Relaxed structures from a DFT study of these cases:
- MoCl5 adsorbed on amorphous Si3N4 with 4.3 F and 4.3 NH per nm²
- the reaction MoCl5 → MoCl4* + Cl* (opening one of the surface's Si-N bonds) on amorphous Si3N4 with 4.3 F and 4.3 NH per nm²
- the reaction N-H* + MoCl5 → N-MoCl4* + HCl on amorphous Si3N4 with 4.3 F and 4.3 NH per nm²
- the reaction F* + MoCl5 → Cl* + MoFCl4 on amorphous Si3N4 with 4.3 F and 4.3 NH per nm²

They can include metastable forms and reference structures, such as a clean host or a free molecule. Learned potentials proposed many of the starting structures, and made any amorphous part.

A slab (5 Cl, 5 F, 18 H, 1 Mo, 41 N and 31 Si atoms, net moment 1 μB), relaxed in r2SCAN+rVV10 with the first 39 atoms held:
101
Lattice="10.7284 0 0 0.5929 10.8538 0 0 0 27.5" pbc="T T F"
H 2.188 4.547 6
H 5.754 2.33 6.18
H 10.494 4.26 6.169
H 3.997 7.335 6.398
H 6.981 8.052 6.418
H 3.483 2.948 6.589
H 6.258 10.457 6.727
H 5.228 4.858 6.786
Si 1.007 4.578 6.898
H 1.956 8.568 7.009
H 10.335 1.802 7.178
N 3.734 6.919 7.282
Si 5.192 1.868 7.478
N 3.711 2.662 7.536
N 8.811 6.255 7.483
H 2.967 10.382 7.474
N 5.474 0.144 7.553
H 8.732 0.884 7.606
H 11.187 8.916 7.608
N 0.959 6.191 7.706
Si 7.428 7.49 7.714
N 8.138 0.096 7.828
Si 4.791 5.75 7.882
Si 2.231 7.385 7.867
N 10.335 8.554 8.019
N 1.193 3.546 8.276
Si 10.277 6.88 8.401
N 3.258 10.443 8.433
Si 10.619 2.415 8.501
N 6.178 6.616 8.522
Si 6.696 0.455 8.708
N 6.376 2.136 8.84
Si 2.89 3.427 8.774
Si 9.291 9.658 8.783
Si 8.696 4.95 8.914
N 7.897 8.588 8.904
N 9.094 3.269 8.985
N 3.942 4.813 9.137
N 2.371 7.853 9.543
Si 2.257 0.796 9.62
N 0.533 1.13 9.569
Si 3.484 9.263 9.635
Si 7.494 3.035 9.819
N 9.794 5.963 9.792
N 7.267 4.741 9.876
N 3.085 2.263 9.996
N 4.981 8.645 10.028
Si 6.641 8.92 10.037
Si 6.425 6.202 10.213
N 9.654 10.475 10.328
N 7.112 10.532 10.35
Si 3.929 5.097 10.826
N 3.398 10.555 10.818
Si 10.513 0.26 10.917
Si 1.959 7.062 11.098
N 7.057 7.588 11.074
N 5.01 6.296 11.235
N 2.298 5.339 11.267
N 7.783 2.458 11.42
Si 10.005 5.749 11.459
Si 8.425 10.3 11.532
Si 3.658 2.461 11.624
N 4.65 3.805 11.637
Si 4.701 7.946 11.639
N 11.1 7.05 11.747
N 0.919 9.702 11.739
N 10.496 4.116 11.83
N 3.026 7.994 12.132
N 4.741 1.269 12.204
Si 9.413 2.76 12.238
N 10.471 1.377 12.259
Si 1.429 4.249 12.339
Si 4.366 10.716 12.272
N 8.956 8.835 12.41
Si 6.463 1.736 12.483
N 2.208 2.717 12.549
H 4.995 4.087 12.549
N 8.674 5.993 12.512
Si 7.904 7.492 12.527
Si 10.623 8.531 12.473
N 5.246 9.28 12.622
N 7.324 0.339 12.879
Si 2.163 9.354 12.868
Si 1.264 1.426 13.213
N 2.316 0.001 13.317
H 8.702 5.448 13.366
H 5.606 9.163 13.56
F 6.311 2.754 13.691
F 8.964 3.047 13.733
H 7.625 0.054 13.804
F 1.412 4.965 13.763
F 6.941 7.523 13.793
N 0.974 8.54 13.947
H 1.279 7.576 14.106
F 0.817 1.876 14.653
Cl 9.916 10.658 15.445
Cl 9.475 7.331 15.505
Mo 11.155 8.812 16.168
Cl 2.225 10.19 16.364
Cl 1.885 7.034 16.488
Cl 10.382 8.855 18.268

A slab (5 Cl, 5 F, 18 H, 1 Mo, 41 N and 31 Si atoms, net moment 1 μB), relaxed in r2SCAN+rVV10 with the first 39 atoms held:
101
Lattice="10.7284 0 0 0.5929 10.8538 0 0 0 27.5" pbc="T T F"
H 2.188 4.547 6
H 5.754 2.33 6.18
H 10.494 4.26 6.169
H 3.997 7.335 6.398
H 6.981 8.052 6.418
H 3.483 2.948 6.589
H 6.258 10.457 6.727
H 5.228 4.858 6.786
Si 1.007 4.578 6.898
H 1.956 8.568 7.009
H 10.335 1.802 7.178
N 3.734 6.919 7.282
Si 5.192 1.868 7.478
N 3.711 2.662 7.536
N 8.811 6.255 7.483
H 2.967 10.382 7.474
N 5.474 0.144 7.553
H 8.732 0.884 7.606
H 11.187 8.916 7.608
N 0.959 6.191 7.706
Si 7.428 7.49 7.714
N 8.138 0.096 7.828
Si 4.791 5.75 7.882
Si 2.231 7.385 7.867
N 10.335 8.554 8.019
N 1.193 3.546 8.276
Si 10.277 6.88 8.401
N 3.258 10.443 8.433
Si 10.619 2.415 8.501
N 6.178 6.616 8.522
Si 6.696 0.455 8.708
N 6.376 2.136 8.84
Si 2.89 3.427 8.774
Si 9.291 9.658 8.783
Si 8.696 4.95 8.914
N 7.897 8.588 8.904
N 9.094 3.269 8.985
N 3.942 4.813 9.137
N 2.371 7.853 9.543
Si 2.265 0.801 9.616
N 0.54 1.137 9.56
Si 3.481 9.264 9.638
Si 7.497 3.03 9.818
N 9.795 5.958 9.792
N 7.268 4.737 9.882
N 3.085 2.271 10.003
N 4.979 8.643 10.035
Si 6.639 8.917 10.035
Si 6.416 6.194 10.208
N 7.105 10.529 10.347
N 9.646 10.506 10.318
Si 3.923 5.101 10.829
N 3.419 10.568 10.807
Si 10.528 0.253 10.898
Si 1.95 7.074 11.112
N 7.072 7.57 11.052
N 5.009 6.299 11.239
N 2.294 5.343 11.282
N 7.789 2.445 11.42
Si 10.024 5.746 11.46
Si 8.426 10.331 11.52
Si 3.659 2.459 11.634
N 4.644 3.809 11.646
Si 4.673 7.948 11.642
N 0.957 9.678 11.632
N 11.091 7.057 11.748
N 10.501 4.106 11.832
N 3.018 7.999 12.148
N 4.749 1.268 12.212
Si 9.425 2.741 12.237
N 10.484 1.358 12.257
Si 4.373 10.709 12.261
Si 1.433 4.244 12.351
N 8.95 8.859 12.389
Si 6.466 1.744 12.488
N 8.707 6.01 12.533
Si 7.942 7.5 12.469
Si 10.637 8.567 12.458
N 2.211 2.71 12.571
H 4.983 4.098 12.558
N 5.271 9.273 12.613
N 7.384 0.384 12.894
Si 2.129 9.364 12.873
Si 1.275 1.399 13.215
N 2.932 10.844 13.314
H 8.659 5.424 13.358
H 5.426 9.143 13.608
F 6.305 2.77 13.692
F 8.977 3.044 13.733
F 1.403 4.94 13.786
F 6.986 7.526 13.79
H 7.947 10.742 13.774
N 0.862 8.787 13.891
H 0.96 8.111 14.634
F 0.8 1.78 14.672
Cl 4.567 7.1 15.387
Cl 7.085 5.175 15.616
Cl 6.439 9.626 15.845
Cl 8.964 7.717 15.999
Mo 6.709 7.348 16.195
Cl 6.427 7.195 18.354

A slab (5 Cl, 5 F, 18 H, 1 Mo, 41 N and 31 Si atoms, net moment 1 μB), relaxed in r2SCAN+rVV10 with the first 39 atoms held:
101
Lattice="10.7284 0 0 0.5929 10.8538 0 0 0 27.5" pbc="T T F"
H 2.188 4.547 6
H 5.754 2.33 6.18
H 10.494 4.26 6.169
H 3.997 7.335 6.398
H 6.981 8.052 6.418
H 3.483 2.948 6.589
H 6.258 10.457 6.727
H 5.228 4.858 6.786
Si 1.007 4.578 6.898
H 1.956 8.568 7.009
H 10.335 1.802 7.178
N 3.734 6.919 7.282
Si 5.192 1.868 7.478
N 3.711 2.662 7.536
N 8.811 6.255 7.483
H 2.967 10.382 7.474
N 5.474 0.144 7.553
H 8.732 0.884 7.606
H 11.187 8.916 7.608
N 0.959 6.191 7.706
Si 7.428 7.49 7.714
N 8.138 0.096 7.828
Si 4.791 5.75 7.882
Si 2.231 7.385 7.867
N 10.335 8.554 8.019
N 1.193 3.546 8.276
Si 10.277 6.88 8.401
N 3.258 10.443 8.433
Si 10.619 2.415 8.501
N 6.178 6.616 8.522
Si 6.696 0.455 8.708
N 6.376 2.136 8.84
Si 2.89 3.427 8.774
Si 9.291 9.658 8.783
Si 8.696 4.95 8.914
N 7.897 8.588 8.904
N 9.094 3.269 8.985
N 3.942 4.813 9.137
N 2.371 7.853 9.543
Si 2.265 0.801 9.616
N 0.541 1.137 9.56
Si 3.481 9.264 9.638
Si 7.497 3.03 9.818
N 9.795 5.958 9.792
N 7.268 4.737 9.882
N 3.085 2.271 10.003
N 4.979 8.643 10.035
Si 6.639 8.917 10.035
Si 6.416 6.194 10.208
N 7.105 10.529 10.347
N 9.646 10.506 10.318
Si 3.923 5.101 10.829
N 3.42 10.568 10.807
Si 10.528 0.253 10.898
Si 1.95 7.074 11.112
N 7.072 7.57 11.052
N 5.008 6.299 11.239
N 2.294 5.343 11.282
N 7.789 2.445 11.42
Si 10.024 5.746 11.46
Si 8.426 10.331 11.52
Si 3.659 2.459 11.634
N 4.644 3.809 11.646
Si 4.673 7.947 11.642
N 0.957 9.678 11.632
N 11.091 7.057 11.748
N 10.501 4.106 11.832
N 3.018 7.999 12.148
N 4.749 1.268 12.213
Si 9.425 2.741 12.237
N 10.484 1.358 12.257
Si 4.373 10.709 12.261
Si 1.433 4.244 12.351
N 8.95 8.859 12.389
Si 6.466 1.744 12.488
N 8.707 6.011 12.533
Si 7.942 7.5 12.469
Si 10.637 8.568 12.457
N 2.211 2.71 12.571
H 4.983 4.098 12.558
N 5.271 9.273 12.613
N 7.383 0.384 12.894
Si 2.129 9.364 12.873
Si 1.275 1.398 13.215
N 2.932 10.844 13.314
H 8.659 5.424 13.358
H 5.426 9.143 13.608
F 6.305 2.77 13.692
F 8.977 3.044 13.733
F 1.404 4.94 13.786
F 6.986 7.527 13.79
H 7.947 10.742 13.774
N 0.862 8.787 13.891
H 0.96 8.111 14.634
F 0.8 1.78 14.672
Cl 4.569 7.083 15.383
Cl 7.1 5.175 15.618
Cl 6.42 9.622 15.847
Cl 8.96 7.732 16.001
Mo 6.708 7.346 16.195
Cl 6.425 7.189 18.354

A slab (5 Cl, 5 F, 18 H, 1 Mo, 41 N and 31 Si atoms, net moment 1 μB), relaxed in r2SCAN+rVV10 with the first 39 atoms held:
101
Lattice="10.7284 0 0 0.5929 10.8538 0 0 0 27.5" pbc="T T F"
H 2.188 4.547 6
H 5.754 2.33 6.18
H 10.494 4.26 6.169
H 3.997 7.335 6.398
H 6.981 8.052 6.418
H 3.483 2.948 6.589
H 6.258 10.457 6.727
H 5.228 4.858 6.786
Si 1.007 4.578 6.898
H 1.956 8.568 7.009
H 10.335 1.802 7.178
N 3.734 6.919 7.282
Si 5.192 1.868 7.478
N 3.711 2.662 7.536
N 8.811 6.255 7.483
H 2.967 10.382 7.474
N 5.474 0.144 7.553
H 8.732 0.884 7.606
H 11.187 8.916 7.608
N 0.959 6.191 7.706
Si 7.428 7.49 7.714
N 8.138 0.096 7.828
Si 4.791 5.75 7.882
Si 2.231 7.385 7.867
N 10.335 8.554 8.019
N 1.193 3.546 8.276
Si 10.277 6.88 8.401
N 3.258 10.443 8.433
Si 10.619 2.415 8.501
N 6.178 6.616 8.522
Si 6.696 0.455 8.708
N 6.376 2.136 8.84
Si 2.89 3.427 8.774
Si 9.291 9.658 8.783
Si 8.696 4.95 8.914
N 7.897 8.588 8.904
N 9.094 3.269 8.985
N 3.942 4.813 9.137
N 2.371 7.853 9.543
Si 2.268 0.802 9.616
N 0.545 1.135 9.555
Si 3.478 9.265 9.641
Si 7.495 3.033 9.815
N 9.794 5.959 9.792
N 7.268 4.739 9.882
N 3.088 2.27 10.002
N 4.977 8.645 10.025
Si 6.639 8.917 10.037
Si 6.42 6.198 10.21
N 7.108 10.531 10.345
N 9.651 10.502 10.312
Si 3.922 5.098 10.827
N 3.415 10.572 10.822
Si 10.53 0.25 10.887
Si 1.954 7.074 11.11
N 7.056 7.578 11.066
N 5.006 6.294 11.234
N 2.294 5.342 11.281
N 7.786 2.451 11.417
Si 10.017 5.755 11.46
Si 8.43 10.328 11.514
Si 3.662 2.456 11.632
N 4.642 3.807 11.644
Si 4.688 7.944 11.633
N 0.967 9.685 11.637
N 11.094 7.061 11.742
N 10.497 4.112 11.83
N 3.026 7.997 12.145
N 4.752 1.27 12.219
N 10.478 1.361 12.237
Si 9.42 2.746 12.227
Si 1.429 4.245 12.344
Si 4.385 10.707 12.269
Si 10.631 8.571 12.444
N 8.949 8.859 12.375
Si 6.471 1.749 12.493
N 8.705 6.023 12.534
Si 7.915 7.51 12.507
N 2.208 2.706 12.563
H 4.989 4.093 12.553
N 5.28 9.272 12.599
N 7.399 0.393 12.885
Si 2.132 9.35 12.882
Si 1.257 1.405 13.194
H 8.631 5.405 13.332
N 2.937 10.843 13.352
H 5.546 9.133 13.568
F 6.312 2.786 13.688
F 8.976 3.043 13.726
F 1.409 4.93 13.785
F 7.025 7.554 13.832
H 7.97 10.748 13.761
N 0.849 8.784 13.885
F 0.735 1.808 14.629
H 0.949 8.117 14.637
Cl 6.025 10.605 15.522
Cl 3.791 8.402 15.586
Cl 3.283 1.882 16.237
Mo 3.938 10.495 16.532
Cl 1.684 10.456 16.733
Cl 4.535 10.185 18.615

A slab (5 Cl, 5 F, 18 H, 1 Mo, 41 N and 31 Si atoms, net moment 1 μB), relaxed in r2SCAN+rVV10 with the first 39 atoms held:
101
Lattice="10.7284 0 0 0.5929 10.8538 0 0 0 27.5" pbc="T T F"
H 2.188 4.547 6
H 5.754 2.33 6.18
H 10.494 4.26 6.169
H 3.997 7.335 6.398
H 6.981 8.052 6.418
H 3.483 2.948 6.589
H 6.258 10.457 6.727
H 5.228 4.858 6.786
Si 1.007 4.578 6.898
H 1.956 8.568 7.009
H 10.335 1.802 7.178
N 3.734 6.919 7.282
Si 5.192 1.868 7.478
N 3.711 2.662 7.536
N 8.811 6.255 7.483
H 2.967 10.382 7.474
N 5.474 0.144 7.553
H 8.732 0.884 7.606
H 11.187 8.916 7.608
N 0.959 6.191 7.706
Si 7.428 7.49 7.714
N 8.138 0.096 7.828
Si 4.791 5.75 7.882
Si 2.231 7.385 7.867
N 10.335 8.554 8.019
N 1.193 3.546 8.276
Si 10.277 6.88 8.401
N 3.258 10.443 8.433
Si 10.619 2.415 8.501
N 6.178 6.616 8.522
Si 6.696 0.455 8.708
N 6.376 2.136 8.84
Si 2.89 3.427 8.774
Si 9.291 9.658 8.783
Si 8.696 4.95 8.914
N 7.897 8.588 8.904
N 9.094 3.269 8.985
N 3.942 4.813 9.137
N 2.371 7.853 9.543
Si 2.268 0.8 9.615
N 0.544 1.139 9.559
Si 3.48 9.262 9.639
Si 7.495 3.033 9.817
N 9.793 5.961 9.792
N 7.268 4.739 9.882
N 3.086 2.269 10.001
N 4.981 8.646 10.038
Si 6.643 8.915 10.041
Si 6.42 6.199 10.213
N 7.105 10.531 10.347
N 9.646 10.517 10.311
Si 3.924 5.095 10.826
N 3.43 10.568 10.808
Si 10.529 0.256 10.894
Si 1.953 7.075 11.112
N 7.058 7.576 11.072
N 5.004 6.296 11.231
N 2.298 5.343 11.284
N 7.787 2.449 11.42
Si 10.015 5.756 11.461
Si 8.429 10.334 11.515
Si 3.659 2.456 11.63
N 4.653 3.798 11.628
Si 4.681 7.945 11.647
N 0.967 9.678 11.615
N 11.094 7.059 11.746
N 10.495 4.112 11.828
N 3.019 8.001 12.149
N 4.749 1.267 12.22
Si 9.423 2.744 12.234
N 10.483 1.361 12.254
Si 1.428 4.244 12.339
Si 4.375 10.706 12.27
Si 10.633 8.576 12.436
N 8.952 8.865 12.365
Si 6.465 1.751 12.489
H 4.984 4.08 12.545
N 8.704 6.025 12.537
Si 7.921 7.517 12.51
N 2.211 2.715 12.568
N 5.268 9.268 12.633
N 7.384 0.39 12.891
Si 2.124 9.365 12.876
Si 1.272 1.404 13.212
H 8.642 5.416 13.341
N 2.927 10.849 13.309
H 5.418 9.097 13.622
F 6.309 2.781 13.691
F 8.978 3.048 13.731
F 1.389 4.942 13.779
H 7.967 10.749 13.769
F 7.061 7.585 13.853
N 0.836 8.816 13.878
Cl 4.577 5.711 14.46
F 0.799 1.789 14.669
H 0.914 8.193 14.668
Cl 3.606 8.342 15.851
Mo 3.421 6.072 16.36
Cl 3.009 3.828 16.454
Cl 1.205 6.421 16.582
Cl 4.63 6.187 18.195

A slab (5 Cl, 5 F, 18 H, 1 Mo, 41 N and 31 Si atoms, net moment 1 μB), relaxed in r2SCAN+rVV10 with the first 39 atoms held:
101
Lattice="10.7284 0 0 0.5929 10.8538 0 0 0 27.5" pbc="T T F"
H 2.188 4.547 6
H 5.754 2.33 6.18
H 10.494 4.26 6.169
H 3.997 7.335 6.398
H 6.981 8.052 6.418
H 3.483 2.948 6.589
H 6.258 10.457 6.727
H 5.228 4.858 6.786
Si 1.007 4.578 6.898
H 1.956 8.568 7.009
H 10.335 1.802 7.178
N 3.734 6.919 7.282
Si 5.192 1.868 7.478
N 3.711 2.662 7.536
N 8.811 6.255 7.483
H 2.967 10.382 7.474
N 5.474 0.144 7.553
H 8.732 0.884 7.606
H 11.187 8.916 7.608
N 0.959 6.191 7.706
Si 7.428 7.49 7.714
N 8.138 0.096 7.828
Si 4.791 5.75 7.882
Si 2.231 7.385 7.867
N 10.335 8.554 8.019
N 1.193 3.546 8.276
Si 10.277 6.88 8.401
N 3.258 10.443 8.433
Si 10.619 2.415 8.501
N 6.178 6.616 8.522
Si 6.696 0.455 8.708
N 6.376 2.136 8.84
Si 2.89 3.427 8.774
Si 9.291 9.658 8.783
Si 8.696 4.95 8.914
N 7.897 8.588 8.904
N 9.094 3.269 8.985
N 3.942 4.813 9.137
N 2.371 7.853 9.543
Si 2.266 0.803 9.616
N 0.545 1.135 9.556
Si 3.472 9.267 9.647
Si 7.494 3.033 9.813
N 9.794 5.958 9.79
N 7.268 4.739 9.88
N 3.096 2.265 9.995
N 4.973 8.652 10.022
Si 6.637 8.919 10.035
Si 6.42 6.197 10.208
N 7.112 10.532 10.343
N 9.659 10.489 10.312
Si 3.921 5.098 10.826
N 3.397 10.579 10.842
Si 10.533 0.244 10.888
Si 1.953 7.074 11.107
N 7.051 7.578 11.065
N 5.006 6.293 11.23
N 2.293 5.342 11.275
N 7.786 2.452 11.413
Si 10.017 5.756 11.458
Si 8.433 10.326 11.513
Si 3.668 2.452 11.622
N 4.64 3.807 11.643
Si 4.691 7.941 11.63
N 11.093 7.065 11.734
N 0.977 9.694 11.663
N 10.497 4.112 11.826
N 3.029 7.995 12.14
N 4.756 1.269 12.215
N 10.47 1.361 12.228
Si 9.415 2.75 12.223
Si 1.429 4.241 12.333
Si 4.399 10.704 12.27
Si 10.629 8.57 12.448
N 8.947 8.855 12.372
Si 6.478 1.747 12.495
N 2.204 2.695 12.538
N 8.706 6.022 12.531
Si 7.912 7.507 12.505
H 4.99 4.089 12.552
N 5.286 9.27 12.585
N 7.412 0.395 12.881
Si 2.135 9.326 12.911
Si 1.239 1.42 13.183
H 8.631 5.406 13.33
N 2.954 10.837 13.421
H 5.612 9.162 13.54
F 6.311 2.788 13.684
F 8.969 3.05 13.718
F 1.423 4.914 13.779
F 7.016 7.545 13.823
H 7.949 10.748 13.756
N 0.837 8.764 13.891
F 0.694 1.885 14.588
H 0.917 8.105 14.65
Cl 3.667 8.445 15.395
Cl 6.094 10.498 15.427
Cl 3.387 2.031 15.67
Mo 3.788 10.675 15.985
Cl 1.599 10.638 16.594
Cl 4.39 10.503 18.134

A slab (4 Cl, 5 F, 17 H, 1 Mo, 41 N and 31 Si atoms, net moment 1 μB), relaxed in r2SCAN+rVV10 with the first 39 atoms held:
99
Lattice="10.7284 0 0 0.5929 10.8538 0 0 0 27.5" pbc="T T F"
H 2.188 4.547 6
H 5.754 2.33 6.18
H 10.494 4.26 6.169
H 3.997 7.335 6.398
H 6.981 8.052 6.418
H 3.483 2.948 6.589
H 6.258 10.457 6.727
H 5.228 4.858 6.786
Si 1.007 4.578 6.898
H 1.956 8.568 7.009
H 10.335 1.802 7.178
N 3.734 6.919 7.282
Si 5.192 1.868 7.478
N 3.711 2.662 7.536
N 8.811 6.255 7.483
H 2.967 10.382 7.474
N 5.474 0.144 7.553
H 8.732 0.884 7.606
H 11.187 8.916 7.608
N 0.959 6.191 7.706
Si 7.428 7.49 7.714
N 8.138 0.096 7.828
Si 4.791 5.75 7.882
Si 2.231 7.385 7.867
N 10.335 8.554 8.019
N 1.193 3.546 8.276
Si 10.277 6.88 8.401
N 3.258 10.443 8.433
Si 10.619 2.415 8.501
N 6.178 6.616 8.522
Si 6.696 0.455 8.708
N 6.376 2.136 8.84
Si 2.89 3.427 8.774
Si 9.291 9.658 8.783
Si 8.696 4.95 8.914
N 7.897 8.588 8.904
N 9.094 3.269 8.985
N 3.942 4.813 9.137
N 2.371 7.853 9.543
Si 2.265 0.799 9.617
N 0.54 1.134 9.562
Si 3.485 9.263 9.636
Si 7.494 3.033 9.818
N 9.792 5.965 9.796
N 7.269 4.739 9.882
N 3.086 2.268 10.001
N 4.983 8.646 10.036
Si 6.644 8.914 10.041
Si 6.421 6.199 10.213
N 7.107 10.531 10.348
N 9.649 10.498 10.322
Si 3.922 5.1 10.826
N 3.416 10.562 10.811
Si 10.523 0.259 10.901
Si 1.952 7.067 11.102
N 7.064 7.577 11.069
N 5.006 6.297 11.235
N 2.289 5.341 11.268
N 7.782 2.446 11.418
Si 10.003 5.753 11.466
Si 8.421 10.331 11.523
Si 3.655 2.461 11.632
N 4.64 3.809 11.645
Si 4.69 7.946 11.642
N 11.093 7.061 11.748
N 0.949 9.681 11.662
N 10.489 4.112 11.827
N 3.02 7.991 12.133
N 4.744 1.271 12.215
Si 9.414 2.749 12.237
N 10.473 1.364 12.254
Si 1.423 4.247 12.337
Si 4.371 10.714 12.268
Si 10.61 8.56 12.428
N 8.938 8.859 12.388
Si 6.462 1.751 12.493
N 8.693 6.018 12.54
Si 7.899 7.504 12.528
N 2.202 2.715 12.559
H 4.981 4.097 12.556
N 5.255 9.275 12.631
N 7.375 0.386 12.896
Si 2.165 9.353 12.858
Si 1.263 1.412 13.208
N 2.318 0.002 13.301
H 8.695 5.458 13.385
H 5.41 9.108 13.621
F 6.303 2.784 13.688
F 8.97 3.044 13.733
F 1.397 4.949 13.765
F 6.956 7.534 13.807
H 7.979 10.761 13.785
N 0.883 8.699 13.896
F 0.787 1.797 14.661
Cl 3.289 8.529 15.604
Cl 9.364 8.008 15.713
Mo 0.947 8.287 15.725
Cl 1.2 6.243 16.614
Cl 0.764 10.185 16.915

A slab (1 Cl, 4 F, 18 H, 41 N and 31 Si atoms), relaxed in r2SCAN+rVV10 with the first 39 atoms held:
95
Lattice="10.7284 0 0 0.5929 10.8538 0 0 0 27.5" pbc="T T F"
H 2.188 4.547 6
H 5.754 2.33 6.18
H 10.494 4.26 6.169
H 3.997 7.335 6.398
H 6.981 8.052 6.418
H 3.483 2.948 6.589
H 6.258 10.457 6.727
H 5.228 4.858 6.786
Si 1.007 4.578 6.898
H 1.956 8.568 7.009
H 10.335 1.802 7.178
N 3.734 6.919 7.282
Si 5.192 1.868 7.478
N 3.711 2.662 7.536
N 8.811 6.255 7.483
H 2.967 10.382 7.474
N 5.474 0.144 7.553
H 8.732 0.884 7.606
H 11.187 8.916 7.608
N 0.959 6.191 7.706
Si 7.428 7.49 7.714
N 8.138 0.096 7.828
Si 4.791 5.75 7.882
Si 2.231 7.385 7.867
N 10.335 8.554 8.019
N 1.193 3.546 8.276
Si 10.277 6.88 8.401
N 3.258 10.443 8.433
Si 10.619 2.415 8.501
N 6.178 6.616 8.522
Si 6.696 0.455 8.708
N 6.376 2.136 8.84
Si 2.89 3.427 8.774
Si 9.291 9.658 8.783
Si 8.696 4.95 8.914
N 7.897 8.588 8.904
N 9.094 3.269 8.985
N 3.942 4.813 9.137
N 2.371 7.853 9.543
Si 2.265 0.802 9.614
N 0.541 1.137 9.559
Si 3.482 9.264 9.636
Si 7.496 3.032 9.816
N 9.799 5.956 9.786
N 7.269 4.739 9.882
N 3.085 2.271 10.003
N 4.982 8.644 10.032
Si 6.642 8.917 10.043
Si 6.419 6.198 10.214
N 7.107 10.531 10.348
N 9.646 10.508 10.315
Si 3.924 5.098 10.826
N 3.418 10.568 10.806
Si 10.527 0.253 10.894
Si 1.956 7.072 11.111
N 7.058 7.578 11.084
N 5.005 6.297 11.235
N 2.297 5.341 11.282
N 7.789 2.445 11.418
Si 10.028 5.745 11.449
Si 8.428 10.323 11.518
Si 3.659 2.461 11.632
N 4.647 3.808 11.642
Si 4.684 7.948 11.638
N 0.959 9.676 11.623
N 11.097 7.054 11.743
N 10.504 4.103 11.821
N 3.025 7.997 12.15
N 4.749 1.271 12.215
Si 9.427 2.742 12.23
N 10.483 1.357 12.255
Si 1.432 4.242 12.346
Si 4.368 10.716 12.258
Si 10.636 8.564 12.443
N 8.952 8.851 12.376
Si 6.467 1.746 12.485
N 8.708 5.998 12.509
Si 7.928 7.492 12.522
N 2.212 2.709 12.57
H 4.991 4.095 12.551
N 5.266 9.285 12.608
N 7.38 0.38 12.89
Si 2.127 9.363 12.865
Si 1.272 1.399 13.213
H 8.655 5.394 13.318
N 2.928 10.844 13.313
H 5.473 9.143 13.589
F 6.313 2.774 13.689
F 8.981 3.048 13.727
F 1.398 4.936 13.782
H 7.987 10.758 13.778
N 0.857 8.786 13.882
Cl 6.931 7.429 14.347
H 0.956 8.105 14.621
F 0.798 1.781 14.67

A molecule (4 Cl, 1 F and 1 Mo atoms, net moment 1 μB), relaxed in r2SCAN+rVV10:
6
pbc="F F F"
F 0.443 -0.223 -1.832
Mo 0.019 -0.009 -0.077
Cl -0.075 -2.307 0.054
Cl -2.05 0.187 0.715
Cl 1.495 0.093 1.582
Cl 0.167 2.26 -0.443
